Relaxed surfaces of ScMoO3 (R-3)

Miller indices refer to the conventional cell with roughly a = 5.3 Å, c = 14.2 Å. A slab's termination, or an adsorbate's site, needn't be the most stable one. Unless it was free, the lattice is the bulk crystal's, which may come from another functional.

A (01-12) slab with H added as an adsorbate (HMo8O24Sc8, net moment 1 μB), relaxed in r2SCAN+U with the first 12 atoms held:
41
Lattice="5.3214 0 0 0 11.4943 0 0 0 21.1766" pbc="T T F"
O 0.808 3.307 6.246
O 0.808 9.054 6.244
O 1.768 0.452 6.331
O 1.768 6.199 6.331
Sc 0.115 1.403 6.647
Sc 0.115 7.151 6.647
Mo 2.548 4.325 6.733
Mo 2.548 10.073 6.732
O 3.713 2.629 7.335
O 4.242 5.563 7.318
O 3.712 8.376 7.334
O 4.242 11.31 7.317
Mo 5.294 3.834 8.103
Sc 2.682 6.859 8.124
Mo 5.308 9.608 8.103
Sc 2.687 1.082 8.169
O 0.814 7.64 8.546
O 0.804 1.903 8.587
O 1.871 4.773 8.598
O 1.877 10.529 8.61
O 3.534 0.914 9.989
O 3.425 6.672 10.072
O 4.5 9.574 10.13
O 4.503 3.827 10.157
Sc 2.653 4.736 10.444
Sc 2.653 10.478 10.549
Mo 5.256 1.798 10.638
Mo 0.01 7.633 10.566
O 1.047 5.906 11.333
O 1.608 8.849 11.314
O 1.042 0.158 11.418
O 1.781 3.293 11.78
Mo 2.737 7.173 11.943
Sc 5.13 4.34 12.075
Sc 5.206 10.043 12.06
Mo 2.744 1.332 12.258
O 3.472 5.267 12.393
O 4.509 8.115 12.425
O 3.533 10.923 12.405
O 4.537 2.441 12.49
H 2.301 3.787 12.462
